Relaxed structures: TiCuAl2

In TiCuAl2, every Cu atom was replaced by Co, Ni or Pt. Each began in the structure of TiCuAl2, and the atoms and the lattice relaxed within its symmetry.

TiCuAl2 (P4/mmm), relaxed in LDA (ABINIT):
{"group": "P4/mmm", "cell": {"a": 3.87, "c": 3.683}, "sites": [["Al", "2e", 0, 0.5, 0.5], ["Cu", "1c", 0.5, 0.5, 0], ["Ti", "1a", 0, 0, 0]]}

TiCuAl2 (P4/mmm), relaxed in mBEEF (VASP):
{"group": "P4/mmm", "cell": {"a": 3.925, "c": 3.726}, "sites": [["Al", "2e", 0, 0.5, 0.5], ["Cu", "1c", 0.5, 0.5, 0], ["Ti", "1a", 0, 0, 0]]}

TiCoAl2 (P4/mmm), spin-polarized, relaxed in r2SCAN (VASP):
{"group": "P4/mmm", "cell": {"a": 3.824, "c": 3.878}, "sites": [["Al", "2e", 0, 0.5, 0.5], ["Co", "1c", 0.5, 0.5, 0], ["Ti", "1a", 0, 0, 0]]}

TiCoAl2 (P4/mmm), spin-polarized, relaxed in PBEsol (VASP):
{"group": "P4/mmm", "cell": {"a": 3.771, "c": 3.841}, "sites": [["Al", "2e", 0, 0.5, 0.5], ["Co", "1c", 0.5, 0.5, 0], ["Ti", "1a", 0, 0, 0]]}

TiCoAl2 (P4/mmm), spin-polarized, relaxed in LDA (ABINIT):
{"group": "P4/mmm", "cell": {"a": 3.729, "c": 3.798}, "sites": [["Al", "2e", 0, 0.5, 0.5], ["Co", "1c", 0.5, 0.5, 0], ["Ti", "1a", 0, 0, 0]]}

TiCoAl2 (P4/mmm), spin-polarized, relaxed in mBEEF (VASP):
{"group": "P4/mmm", "cell": {"a": 3.816, "c": 3.862}, "sites": [["Al", "2e", 0, 0.5, 0.5], ["Co", "1c", 0.5, 0.5, 0], ["Ti", "1a", 0, 0, 0]]}

TiNiAl2 (P4/mmm), relaxed in r2SCAN (VASP):
{"group": "P4/mmm", "cell": {"a": 3.852, "c": 3.764}, "sites": [["Al", "2e", 0, 0.5, 0.5], ["Ni", "1c", 0.5, 0.5, 0], ["Ti", "1a", 0, 0, 0]]}

TiNiAl2 (P4/mmm), relaxed in PBEsol (VASP):
{"group": "P4/mmm", "cell": {"a": 3.849, "c": 3.735}, "sites": [["Al", "2e", 0, 0.5, 0.5], ["Ni", "1c", 0.5, 0.5, 0], ["Ti", "1a", 0, 0, 0]]}

TiNiAl2 (P4/mmm), relaxed in LDA (ABINIT):
{"group": "P4/mmm", "cell": {"a": 3.807, "c": 3.689}, "sites": [["Al", "2e", 0, 0.5, 0.5], ["Ni", "1c", 0.5, 0.5, 0], ["Ti", "1a", 0, 0, 0]]}

TiNiAl2 (P4/mmm), relaxed in mBEEF (VASP):
{"group": "P4/mmm", "cell": {"a": 3.842, "c": 3.75}, "sites": [["Al", "2e", 0, 0.5, 0.5], ["Ni", "1c", 0.5, 0.5, 0], ["Ti", "1a", 0, 0, 0]]}

TiPtAl2 (P4/mmm), relaxed in r2SCAN (VASP):
{"group": "P4/mmm", "cell": {"a": 3.977, "c": 3.796}, "sites": [["Al", "2e", 0, 0.5, 0.5], ["Pt", "1c", 0.5, 0.5, 0], ["Ti", "1a", 0, 0, 0]]}

TiPtAl2 (P4/mmm), relaxed in LDA (ABINIT):
{"group": "P4/mmm", "cell": {"a": 3.937, "c": 3.73}, "sites": [["Al", "2e", 0, 0.5, 0.5], ["Pt", "1c", 0.5, 0.5, 0], ["Ti", "1a", 0, 0, 0]]}

TiPtAl2 (P4/mmm), relaxed in mBEEF (VASP):
{"group": "P4/mmm", "cell": {"a": 3.962, "c": 3.766}, "sites": [["Al", "2e", 0, 0.5, 0.5], ["Pt", "1c", 0.5, 0.5, 0], ["Ti", "1a", 0, 0, 0]]}

TiPtAl2 (P4/mmm), held on the lattice of TiCuAl2, relaxed in r2SCAN (VASP):
{"group": "P4/mmm", "cell": {"a": 3.926, "c": 3.75}, "sites": [["Al", "2e", 0, 0.5, 0.5], ["Pt", "1c", 0.5, 0.5, 0], ["Ti", "1a", 0, 0, 0]]}

TiPtAl2 (P4/mmm), held on the lattice of TiCuAl2, relaxed in PBEsol (VASP):
{"group": "P4/mmm", "cell": {"a": 3.918, "c": 3.728}, "sites": [["Al", "2e", 0, 0.5, 0.5], ["Pt", "1c", 0.5, 0.5, 0], ["Ti", "1a", 0, 0, 0]]}

TiPtAl2 (P4/mmm), held on the lattice of TiCuAl2, relaxed in LDA (ABINIT):
{"group": "P4/mmm", "cell": {"a": 3.87, "c": 3.683}, "sites": [["Al", "2e", 0, 0.5, 0.5], ["Pt", "1c", 0.5, 0.5, 0], ["Ti", "1a", 0, 0, 0]]}

TiPtAl2 (P4/mmm), held on the lattice of TiCuAl2, relaxed in mBEEF (VASP):
{"group": "P4/mmm", "cell": {"a": 3.925, "c": 3.726}, "sites": [["Al", "2e", 0, 0.5, 0.5], ["Pt", "1c", 0.5, 0.5, 0], ["Ti", "1a", 0, 0, 0]]}
